Relaxed structures from a DFT study of W(C2H5)Cl5 adsorbed on W(110)

They can include metastable forms and reference structures, such as a clean host or a free molecule. Learned potentials proposed many of the starting structures, and made any amorphous part.

A slab (C2Cl5H5W65), relaxed in rev-vdW-DF2 with the first 32 atoms held:
77
Lattice="10.9878 0 0 -3.6626 10.3594 0 0 0 27.5" pbc="T T F"
W 0 0 6
W 2.747 0 6
W 5.494 0 6
W 8.241 0 6
W -0.916 2.59 6
W 1.831 2.59 6
W 4.578 2.59 6
W 7.325 2.59 6
W -1.831 5.18 6
W 0.916 5.18 6
W 3.663 5.18 6
W 6.41 5.18 6
W -2.747 7.769 6
W 0 7.769 6
W 2.747 7.769 6
W 5.494 7.769 6
W 0.916 1.295 8.243
W 3.663 1.295 8.243
W 6.41 1.295 8.243
W 9.156 1.295 8.243
W 0 3.885 8.243
W 2.747 3.885 8.243
W 5.494 3.885 8.243
W 8.241 3.885 8.243
W -0.916 6.475 8.243
W 1.831 6.475 8.243
W 4.578 6.475 8.243
W 7.325 6.475 8.243
W -1.831 9.064 8.243
W 0.916 9.064 8.243
W 3.663 9.064 8.243
W 6.41 9.064 8.243
W 2.754 0.002 10.491
W 5.506 0.023 10.459
W 8.241 0.005 10.496
W 1.836 2.587 10.49
W 4.581 2.597 10.503
W 7.322 2.602 10.488
W 10.076 2.577 10.481
W 0.905 5.173 10.489
W 3.652 5.195 10.483
W 6.402 5.172 10.485
W 9.151 5.174 10.464
W -2.73 7.761 10.522
W 0.008 7.761 10.493
W 2.75 7.792 10.49
W 5.497 7.767 10.483
W -3.657 10.342 10.488
W 9.236 1.274 12.637
W -0.048 3.866 12.627
W 8.242 3.866 12.633
W 4.561 6.468 12.648
W 0.915 1.29 12.68
W 3.665 1.292 12.653
W 6.388 1.308 12.701
W 2.744 3.88 12.7
W 5.437 3.927 12.67
W 7.296 6.477 12.656
W -1.752 9.003 12.748
W 3.748 9.033 12.668
W 0.898 9.1 12.656
W 6.369 9.107 12.682
W -0.919 6.396 12.759
W 1.823 6.444 12.751
H -1.843 5.856 14.503
Cl 2.417 2.154 14.63
Cl 6.768 3.11 14.609
Cl 7.565 8.235 14.631
Cl 2.598 9.973 14.641
W 0.57 7.561 14.701
H 0.098 4.186 15.112
C -0.936 6.127 15.169
C -0.474 4.822 15.821
H -1.437 6.789 15.911
H -1.333 4.229 16.176
H 0.202 5.014 16.667
Cl 1.633 7.528 16.758

A slab (C2Cl5H5W65), relaxed in rev-vdW-DF2 with the first 32 atoms held:
77
Lattice="10.9878 0 0 -3.6626 10.3594 0 0 0 27.5" pbc="T T F"
W 0 0 6
W 2.747 0 6
W 5.494 0 6
W 8.241 0 6
W -0.916 2.59 6
W 1.831 2.59 6
W 4.578 2.59 6
W 7.325 2.59 6
W -1.831 5.18 6
W 0.916 5.18 6
W 3.663 5.18 6
W 6.41 5.18 6
W -2.747 7.769 6
W 0 7.769 6
W 2.747 7.769 6
W 5.494 7.769 6
W 0.916 1.295 8.243
W 3.663 1.295 8.243
W 6.41 1.295 8.243
W 9.156 1.295 8.243
W 0 3.885 8.243
W 2.747 3.885 8.243
W 5.494 3.885 8.243
W 8.241 3.885 8.243
W -0.916 6.475 8.243
W 1.831 6.475 8.243
W 4.578 6.475 8.243
W 7.325 6.475 8.243
W -1.831 9.064 8.243
W 0.916 9.064 8.243
W 3.663 9.064 8.243
W 6.41 9.064 8.243
W 0.004 0.008 10.488
W 5.501 0.006 10.483
W 1.847 2.583 10.481
W 4.573 2.593 10.497
W 7.314 2.597 10.474
W 10.066 2.589 10.497
W 0.9 5.153 10.458
W 3.659 5.17 10.49
W 6.409 5.185 10.491
W 9.147 5.182 10.495
W -0.002 7.758 10.471
W 2.746 7.784 10.484
W 5.48 7.771 10.52
W 8.234 7.774 10.491
W -0.908 10.351 10.483
W 4.595 10.357 10.498
W 6.437 1.286 12.63
W 9.102 1.334 12.635
W 0.072 3.849 12.631
W 1.85 6.455 12.629
W -1.775 9.042 12.638
W 0.917 1.27 12.675
W 3.642 1.28 12.697
W 2.701 3.904 12.673
W 5.522 3.878 12.677
W 8.193 3.9 12.694
W -0.954 6.504 12.681
W 4.522 6.513 12.729
W 7.335 6.479 12.653
W 0.91 9.084 12.746
W 6.454 9.07 12.722
W 3.632 9.111 12.756
Cl 10.402 0.541 14.627
Cl 4.013 3.027 14.604
Cl -1.216 4.701 14.575
H 4.503 9.576 14.621
Cl 6.151 7.238 14.654
W 2.046 7.845 14.706
C 3.587 9.236 15.198
H 6.608 0.959 15.276
H 4.041 8.488 15.893
C 6.69 0.087 15.953
H 2.019 10.268 16.361
Cl 0.746 7.133 16.454
H 7.352 0.376 16.787

A slab (C2Cl5H5W65), relaxed in rev-vdW-DF2 with the first 32 atoms held:
77
Lattice="10.9878 0 0 -3.6626 10.3594 0 0 0 27.5" pbc="T T F"
W 0 0 6
W 2.747 0 6
W 5.494 0 6
W 8.241 0 6
W -0.916 2.59 6
W 1.831 2.59 6
W 4.578 2.59 6
W 7.325 2.59 6
W -1.831 5.18 6
W 0.916 5.18 6
W 3.663 5.18 6
W 6.41 5.18 6
W -2.747 7.769 6
W 0 7.769 6
W 2.747 7.769 6
W 5.494 7.769 6
W 0.916 1.295 8.243
W 3.663 1.295 8.243
W 6.41 1.295 8.243
W 9.156 1.295 8.243
W 0 3.885 8.243
W 2.747 3.885 8.243
W 5.494 3.885 8.243
W 8.241 3.885 8.243
W -0.916 6.475 8.243
W 1.831 6.475 8.243
W 4.578 6.475 8.243
W 7.325 6.475 8.243
W -1.831 9.064 8.243
W 0.916 9.064 8.243
W 3.663 9.064 8.243
W 6.41 9.064 8.243
W 2.756 0.004 10.494
W 5.478 0.014 10.51
W 8.236 0 10.492
W 1.834 2.589 10.482
W 4.579 2.587 10.493
W 7.317 2.598 10.476
W 10.074 2.58 10.483
W 0.918 5.183 10.493
W 3.679 5.202 10.461
W 6.413 5.174 10.497
W 9.152 5.174 10.485
W -2.735 7.758 10.495
W -0.003 7.774 10.501
W 2.74 7.782 10.5
W 5.506 7.757 10.506
W 7.313 10.328 10.454
W 9.154 1.299 12.63
W 8.288 3.857 12.625
W 0.897 1.28 12.669
W 6.381 1.333 12.677
W -0.014 3.862 12.746
W 2.745 3.905 12.666
W 5.54 3.854 12.666
W -0.901 6.443 12.661
W 1.891 6.448 12.663
W 4.512 6.508 12.66
W 3.744 9.02 12.668
W -1.838 9.07 12.653
W 0.845 9.107 12.735
W 6.355 9.119 12.661
W 3.591 1.337 12.797
W 7.396 6.451 12.755
W 1.758 2.639 14.617
Cl 5.738 5.53 14.594
Cl 0.562 7.255 14.607
Cl 7.675 8.29 14.616
Cl 2.592 9.967 14.611
H 4.281 0.965 14.736
C 3.432 1.496 15.267
Cl -0.119 3.896 15.397
H -1.032 9.887 15.748
H 3.969 2.308 15.803
C 2.766 0.505 16.233
H 1.752 0.83 16.555
H 3.356 0.38 17.155

A slab (C2Cl5H5W65, net moment 1.5 μB), relaxed in rev-vdW-DF2 with the first 32 atoms held:
77
Lattice="10.9878 0 0 -3.6626 10.3594 0 0 0 27.5" pbc="T T F"
W 0 0 6
W 2.747 0 6
W 5.494 0 6
W 8.241 0 6
W -0.916 2.59 6
W 1.831 2.59 6
W 4.578 2.59 6
W 7.325 2.59 6
W -1.831 5.18 6
W 0.916 5.18 6
W 3.663 5.18 6
W 6.41 5.18 6
W -2.747 7.769 6
W 0 7.769 6
W 2.747 7.769 6
W 5.494 7.769 6
W 0.916 1.295 8.243
W 3.663 1.295 8.243
W 6.41 1.295 8.243
W 9.156 1.295 8.243
W 0 3.885 8.243
W 2.747 3.885 8.243
W 5.494 3.885 8.243
W 8.241 3.885 8.243
W -0.916 6.475 8.243
W 1.831 6.475 8.243
W 4.578 6.475 8.243
W 7.325 6.475 8.243
W -1.831 9.064 8.243
W 0.916 9.064 8.243
W 3.663 9.064 8.243
W 6.41 9.064 8.243
W 5.494 0 10.495
W 8.243 -0.001 10.49
W 1.83 2.593 10.478
W 4.577 2.591 10.489
W 7.326 2.591 10.495
W 10.072 2.585 10.488
W 0.903 5.181 10.481
W 3.654 5.184 10.486
W 6.405 5.178 10.488
W 9.151 5.172 10.48
W -2.74 7.759 10.483
W 0.005 7.774 10.513
W 2.736 7.778 10.497
W 5.497 7.769 10.479
W -3.657 10.353 10.485
W -0.904 10.353 10.495
W 0.909 1.323 12.643
W 3.677 1.332 12.629
W -0.003 3.866 12.641
W 8.228 3.866 12.644
W 4.612 6.477 12.645
W 7.311 6.466 12.644
W 3.695 9.091 12.633
W 6.423 1.314 12.656
W 9.163 1.293 12.663
W 2.74 3.904 12.651
W 5.491 3.891 12.662
W -0.934 6.449 12.704
W 1.869 6.459 12.668
W -1.858 9.092 12.666
W 0.924 9.082 12.747
W 6.427 9.063 12.651
Cl 1.956 7.771 14.839
Cl -0.668 9.62 14.869
Cl -0.924 6.409 15.18
H 5.611 0.572 15.646
C 5.226 0.561 16.681
H 4.256 1.077 16.683
W 0.063 8.017 16.678
C 1.472 9.5 17.209
H 5.928 1.159 17.286
H 2.472 9.046 17.303
Cl -1.773 8.54 17.903
Cl 1.006 6.425 18.021
H 1.037 9.491 18.244

A slab (C2Cl5H5W65), relaxed in rev-vdW-DF2 with the first 32 atoms held:
77
Lattice="10.9878 0 0 -3.6626 10.3594 0 0 0 27.5" pbc="T T F"
W 0 0 6
W 2.747 0 6
W 5.494 0 6
W 8.241 0 6
W -0.916 2.59 6
W 1.831 2.59 6
W 4.578 2.59 6
W 7.325 2.59 6
W -1.831 5.18 6
W 0.916 5.18 6
W 3.663 5.18 6
W 6.41 5.18 6
W -2.747 7.769 6
W 0 7.769 6
W 2.747 7.769 6
W 5.494 7.769 6
W 0.916 1.295 8.243
W 3.663 1.295 8.243
W 6.41 1.295 8.243
W 9.156 1.295 8.243
W 0 3.885 8.243
W 2.747 3.885 8.243
W 5.494 3.885 8.243
W 8.241 3.885 8.243
W -0.916 6.475 8.243
W 1.831 6.475 8.243
W 4.578 6.475 8.243
W 7.325 6.475 8.243
W -1.831 9.064 8.243
W 0.916 9.064 8.243
W 3.663 9.064 8.243
W 6.41 9.064 8.243
W 5.515 0.027 10.456
W 1.829 2.591 10.484
W 4.576 2.597 10.474
W 7.333 2.591 10.506
W 10.073 2.583 10.492
W 0.901 5.185 10.496
W 3.649 5.188 10.484
W 6.407 5.169 10.474
W 9.144 5.172 10.504
W -2.727 7.759 10.527
W 0.004 7.756 10.492
W 2.745 7.782 10.491
W 5.503 7.768 10.493
W -3.654 10.345 10.493
W 4.586 10.347 10.469
W -0.898 10.356 10.479
W 0.981 1.247 12.637
W 3.637 1.317 12.642
W 6.382 1.318 12.62
W 2.739 3.856 12.639
W 5.475 3.88 12.645
W 4.575 6.464 12.619
W 0.919 9.096 12.649
W 9.198 1.272 12.672
W 0.024 3.825 12.664
W 8.174 3.933 12.668
W 7.32 6.447 12.694
W 3.711 9.044 12.668
W 6.343 9.137 12.665
W -0.868 6.418 12.803
W 1.828 6.46 12.77
W -1.774 9.03 12.752
H 2.736 5.972 14.404
Cl 9.46 2.969 14.581
Cl 7.524 8.24 14.58
W 0.364 7.863 14.838
Cl 2.389 9.641 14.763
C 2.015 6.523 15.189
Cl -1.24 6.166 15.294
H 2.77 7.21 15.618
H 1.09 4.615 15.742
C 1.736 5.385 16.184
H 2.686 4.909 16.483
Cl -0.516 9.239 16.481
H 1.251 5.76 17.099
